Relaxed structures from a DFT study of these cases:
- a top Ni atom (originally bonded to 5 Cl) carrying 2 NH3 on NiCl2(10-14)
- the reaction Ni(NH3)* + NH3(g) → Ni(NH3)2* at a top Ni atom (originally bonded to 5 Cl) on NiCl2(10-14)
- the reaction Ni(NH3)2* + 2 Cl* → Ni vacancy + NiCl2(NH3)2(g) at a top Ni atom (originally bonded to 5 Cl) on NiCl2(10-14)
- the reaction Ni* + 2 Cl* → Ni vacancy + NiCl2(g) at a top Ni atom (originally bonded to 5 Cl) on NiCl2(10-14)
- the reaction Ni* + 2 Cl* + 2 NH3(g) → Ni vacancy + NiCl2(NH3)2(g) at a top Ni atom (originally bonded to 5 Cl) on NiCl2(10-14)
- the etch reaction NiCl2(s) + 2 NH3(g) → NiCl2(NH3)2(g) of bulk NiCl2 (R-3m)
- a top Ni atom (originally bonded to 5 Cl) carrying 1 NH3 on NiCl2(10-14)

They can include metastable forms and reference structures, such as a clean host or a free molecule. Learned potentials proposed many of the starting structures, and made any amorphous part.

A slab (48 Cl, 6 H, 2 N and 24 Ni atoms, net moment 48 μB), relaxed in r2SCAN+rVV10 with the first 18 atoms held:
80
Lattice="12.4831 0 0 -4.6805 11.5724 0 0 0 27.5" pbc="T T F"
Cl 9.55 1.821 6
Cl 6.689 3.749 6
Cl 3.828 5.678 6
Cl 0.968 7.607 6
Cl -1.893 9.536 6
Cl 7.73 11.464 6
Cl 4.924 1.132 6.312
Cl 2.064 3.06 6.312
Cl -0.797 4.989 6.312
Cl 8.825 6.918 6.312
Cl 5.965 8.847 6.312
Cl 3.104 10.775 6.312
Ni 7.295 1.563 6.384
Ni 4.435 3.492 6.384
Ni 1.574 5.42 6.384
Ni -1.287 7.349 6.384
Ni 8.336 9.278 6.384
Ni 5.475 11.207 6.384
Ni 4.856 1.043 8.721
Cl 7.209 1.449 8.699
Cl -0.305 2.572 8.727
Ni 2.012 2.977 8.727
Cl 4.37 3.382 8.707
Cl 9.26 4.54 8.727
Ni -0.857 4.901 8.709
Cl 1.512 5.322 8.7
Ni 8.767 6.839 8.727
Cl -1.355 7.255 8.7
Ni 5.907 8.751 8.721
Cl 8.259 9.177 8.707
Ni 3.042 10.683 8.701
Cl 5.402 11.084 8.699
Cl 2.508 0.637 8.799
Cl 6.412 6.421 8.799
Cl 3.551 8.348 8.767
Cl 0.685 10.28 8.767
Cl 9.773 2.151 10.884
Cl 4.83 0.983 11.122
Ni -0.426 2.502 11.128
Cl 1.956 2.91 11.122
Ni 9.239 4.4 11.127
Cl -0.888 4.856 11.073
Cl 8.726 6.762 11.122
Cl 5.862 8.704 11.122
Cl 2.997 10.617 11.092
Ni 2.464 0.599 11.198
Cl 4.026 5.964 11.236
Ni 6.393 6.366 11.198
Cl 1.158 7.89 11.213
Ni 3.519 8.287 11.151
Cl -1.702 9.827 11.236
Ni 0.642 10.227 11.15
Cl 0.113 0.149 11.359
Cl 6.858 4.02 11.357
H 9.012 1.031 12.576
Cl -0.441 2.49 13.494
Cl 9.234 4.381 13.494
Ni 1.118 7.829 13.53
Cl 2.498 0.572 13.624
N 8.909 0.884 13.579
Ni 3.992 5.905 13.552
Cl 6.355 6.388 13.626
Cl 3.487 8.277 13.581
Ni -1.744 9.772 13.552
Cl 0.644 10.193 13.581
Ni 0.163 0.215 13.765
H 7.915 0.878 13.794
Ni 6.9 4.091 13.77
H 4.586 11.531 13.798
Cl 4.605 3.752 14
Cl 1.729 5.655 13.962
Cl -1.127 7.581 13.961
Cl 8.514 9.533 14
Ni 9.854 2.274 14.678
Cl 11.174 0.265 15.554
Cl 7.496 2.755 15.564
H -0.828 3.445 16.094
N 10.641 3.432 16.141
H 10.317 4.392 16.063
H 10.377 3.089 17.058

A slab (48 Cl, 6 H, 2 N and 24 Ni atoms, net moment 48 μB), relaxed in r2SCAN+rVV10 with the first 18 atoms held:
80
Lattice="12.4831 0 0 -4.6805 11.5724 0 0 0 27.5" pbc="T T F"
Cl 9.55 1.821 6
Cl 6.689 3.749 6
Cl 3.828 5.678 6
Cl 0.968 7.607 6
Cl -1.893 9.536 6
Cl 7.73 11.464 6
Cl 4.924 1.132 6.312
Cl 2.064 3.06 6.312
Cl -0.797 4.989 6.312
Cl 8.825 6.918 6.312
Cl 5.965 8.847 6.312
Cl 3.104 10.775 6.312
Ni 7.295 1.563 6.384
Ni 4.435 3.492 6.384
Ni 1.574 5.42 6.384
Ni -1.287 7.349 6.384
Ni 8.336 9.278 6.384
Ni 5.475 11.207 6.384
Ni 4.858 1.044 8.72
Cl 7.213 1.45 8.699
Cl -0.307 2.575 8.736
Ni 2.011 2.978 8.728
Cl 4.37 3.382 8.706
Cl 9.263 4.54 8.735
Ni -0.856 4.903 8.713
Cl 1.513 5.322 8.699
Ni 8.767 6.838 8.727
Cl -1.355 7.257 8.699
Ni 5.907 8.751 8.72
Cl 8.258 9.177 8.706
Ni 3.042 10.683 8.698
Cl 5.402 11.085 8.7
Cl 2.506 0.638 8.8
Cl 6.411 6.42 8.798
Cl 3.551 8.346 8.764
Cl 0.684 10.281 8.762
Cl 9.782 2.163 10.927
Cl 4.832 0.983 11.12
Ni -0.422 2.513 11.139
Cl 1.961 2.912 11.123
Ni 9.249 4.409 11.139
Cl -0.88 4.869 11.079
Cl 8.724 6.77 11.12
Ni 3.517 8.285 11.146
Cl 5.86 8.704 11.12
Ni 0.64 10.226 11.146
Cl 2.994 10.615 11.084
Ni 2.465 0.6 11.197
Cl 4.028 5.961 11.235
Ni 6.393 6.365 11.196
Cl 1.157 7.888 11.209
Cl -1.702 9.827 11.235
Cl 0.111 0.153 11.366
Cl 6.865 4.017 11.363
H 9.545 0.372 12.866
H 8.197 1.268 12.884
N 8.93 0.897 13.481
Cl -0.412 2.503 13.51
Cl 9.239 4.419 13.51
Ni 1.119 7.833 13.527
Cl 2.505 0.572 13.621
Ni 3.989 5.912 13.551
Cl 6.353 6.393 13.622
Cl 3.486 8.282 13.575
Ni -1.736 9.773 13.553
Cl 0.648 10.195 13.578
Ni 0.171 0.214 13.77
Ni 6.897 4.099 13.772
Cl 4.601 3.763 14.009
Cl 1.727 5.661 13.962
Cl -1.123 7.581 13.964
Cl 8.525 9.534 14.009
H 8.498 0.234 14.119
Ni 9.864 2.28 14.605
Cl 11.084 0.217 15.463
Cl 7.487 2.639 15.459
H -1.342 4.212 15.726
N 10.625 3.42 16.098
H 11.259 2.879 16.678
H 9.882 3.782 16.687

A slab (48 Cl, 6 H, 2 N and 24 Ni atoms, net moment 48 μB), relaxed in r2SCAN+rVV10 with the first 18 atoms held:
80
Lattice="12.4831 0 0 -4.6805 11.5724 0 0 0 27.5" pbc="T T F"
Cl 9.55 1.821 6
Cl 6.689 3.749 6
Cl 3.828 5.678 6
Cl 0.968 7.607 6
Cl -1.893 9.536 6
Cl 7.73 11.464 6
Cl 4.924 1.132 6.312
Cl 2.064 3.06 6.312
Cl -0.797 4.989 6.312
Cl 8.825 6.918 6.312
Cl 5.965 8.847 6.312
Cl 3.104 10.775 6.312
Ni 7.295 1.563 6.384
Ni 4.435 3.492 6.384
Ni 1.574 5.42 6.384
Ni -1.287 7.349 6.384
Ni 8.336 9.278 6.384
Ni 5.475 11.207 6.384
Ni 4.858 1.042 8.72
Cl 7.209 1.449 8.7
Cl -0.304 2.573 8.735
Ni 2.012 2.978 8.728
Cl 4.372 3.382 8.706
Cl 9.265 4.539 8.736
Ni -0.855 4.903 8.712
Cl 1.514 5.322 8.699
Ni 8.768 6.838 8.729
Cl -1.357 7.259 8.699
Ni 5.907 8.751 8.721
Cl 8.257 9.177 8.706
Ni 3.043 10.682 8.698
Cl 5.401 11.087 8.7
Cl 2.51 0.636 8.799
Cl 6.414 6.419 8.799
Cl 3.555 8.344 8.763
Cl 0.685 10.279 8.764
Cl 9.781 2.165 10.924
Cl 4.832 0.981 11.122
Ni -0.419 2.512 11.138
Cl 1.965 2.911 11.122
Ni 9.25 4.408 11.138
Cl -0.876 4.869 11.078
Cl 8.726 6.769 11.124
Ni 3.519 8.284 11.146
Cl 5.863 8.703 11.121
Ni 0.641 10.225 11.147
Cl 2.997 10.611 11.084
Ni 2.465 0.6 11.198
Cl 4.026 5.963 11.237
Ni 6.394 6.367 11.198
Cl 1.157 7.887 11.21
Cl -1.704 9.829 11.238
Cl 0.114 0.154 11.366
Cl 6.862 4.019 11.365
H 9.537 0.367 12.879
H 8.204 1.283 12.862
N 8.92 0.907 13.476
Cl -0.409 2.503 13.508
Cl 9.235 4.416 13.51
Ni 1.121 7.832 13.527
Cl 2.507 0.572 13.624
Ni 3.991 5.914 13.555
Cl 6.353 6.395 13.624
Cl 3.486 8.281 13.578
Ni -1.735 9.773 13.555
Cl 0.65 10.195 13.576
Ni 0.174 0.216 13.774
Ni 6.898 4.097 13.773
Cl 4.603 3.765 14.013
Cl 1.73 5.658 13.965
Cl -1.121 7.582 13.965
Cl 8.526 9.535 14.013
H 8.465 0.256 14.111
Ni 9.857 2.283 14.607
Cl 11.078 0.22 15.461
Cl 7.491 2.643 15.467
H -1.307 4.19 15.719
N 10.628 3.422 16.097
H 11.237 2.87 16.692
H 9.891 3.818 16.671

A slab (48 Cl, 6 H, 2 N and 24 Ni atoms, net moment 48 μB), relaxed in r2SCAN+rVV10 with the first 18 atoms held:
80
Lattice="12.4831 0 0 -4.6805 11.5724 0 0 0 27.5" pbc="T T F"
Cl 9.55 1.821 6
Cl 6.689 3.749 6
Cl 3.828 5.678 6
Cl 0.968 7.607 6
Cl -1.893 9.536 6
Cl 7.73 11.464 6
Cl 4.924 1.132 6.312
Cl 2.064 3.06 6.312
Cl -0.797 4.989 6.312
Cl 8.825 6.918 6.312
Cl 5.965 8.847 6.312
Cl 3.104 10.775 6.312
Ni 7.295 1.563 6.384
Ni 4.435 3.492 6.384
Ni 1.574 5.42 6.384
Ni -1.287 7.349 6.384
Ni 8.336 9.278 6.384
Ni 5.475 11.207 6.384
Cl 2.526 0.646 8.75
Ni 4.874 1.057 8.706
Cl 7.232 1.469 8.702
Ni 2 2.975 8.717
Cl 4.365 3.39 8.702
Ni -0.871 4.891 8.733
Cl 1.495 5.312 8.702
Ni 8.765 6.816 8.734
Cl -1.361 7.234 8.704
Cl 3.555 8.373 8.74
Ni 5.912 8.759 8.713
Cl 8.266 9.166 8.702
Cl 0.701 10.297 8.739
Ni 3.053 10.702 8.698
Cl 5.408 11.105 8.698
Cl -0.349 2.568 8.765
Cl 9.263 4.488 8.795
Cl 6.416 6.425 8.778
Ni 2.481 0.586 11.134
Cl 4.842 0.986 11.103
Cl 1.968 2.906 11.1
Cl -0.903 4.822 11.124
Cl 4.004 5.996 11.147
Cl 8.719 6.766 11.127
Cl 1.151 7.895 11.147
Ni 3.512 8.31 11.125
Cl 5.856 8.722 11.094
Ni 0.648 10.223 11.116
Cl 3.002 10.636 11.092
Cl 0.143 0.152 11.152
Ni -0.393 2.495 11.166
Ni 9.219 4.409 11.212
Ni 6.371 6.392 11.177
Cl -1.69 9.813 11.154
Cl 9.752 2.073 11.251
Cl 6.858 4.047 11.338
H 7.219 1.575 12.832
Ni 0.108 0.033 13.465
Cl 2.463 0.491 13.544
Ni 3.903 5.904 13.458
Ni 1.077 7.792 13.464
Cl 3.42 8.26 13.544
Ni -1.749 9.713 13.47
Cl 0.62 10.166 13.542
Cl -0.358 2.384 13.557
Cl 9.158 4.342 13.571
Cl 6.249 6.468 13.584
H 7.725 0.287 13.678
N 7.732 1.305 13.67
Ni 9.696 1.933 13.712
Cl 4.48 3.725 13.726
Ni 6.762 4.229 13.796
Cl 1.661 5.614 13.844
Cl -1.156 7.532 13.868
Cl 8.509 9.422 13.869
Cl 5.701 11.228 13.852
H 7.193 1.625 14.476
N 9.784 2.166 15.734
Cl 6.91 3.644 15.944
H 10.585 2.734 15.992
H 8.942 2.653 16.06
H 9.864 1.281 16.224

A molecule (2 Cl, 6 H, 2 N and 1 Ni atoms, net moment 2 μB), relaxed in r2SCAN+rVV10:
11
pbc="F F F"
Ni -0.477 0.662 -0.364
Cl -1.956 -0.312 -1.651
Cl 0.378 2.499 0.471
N 1.218 -0.179 -1.1
H 1.132 -1.174 -1.278
H 2.027 -0.006 -0.514
H 1.398 0.265 -1.995
N -0.859 -0.322 1.375
H -0.256 -1.105 1.601
H -1.809 -0.676 1.323
H -0.795 0.349 2.133

A molecule (2 Cl, 6 H, 2 N and 1 Ni atoms), relaxed in r2SCAN+rVV10:
11
pbc="F F F"
Ni 0.005 0.016 0.017
Cl 0.489 1.479 1.522
Cl -0.478 -1.448 -1.492
N 1.449 -1.075 0.586
H 1.106 -2.001 0.822
H 1.915 -0.66 1.387
H 2.108 -1.185 -0.178
N -1.446 1.082 -0.579
H -1.355 1.258 -1.574
H -1.478 1.959 -0.069
H -2.315 0.574 -0.442
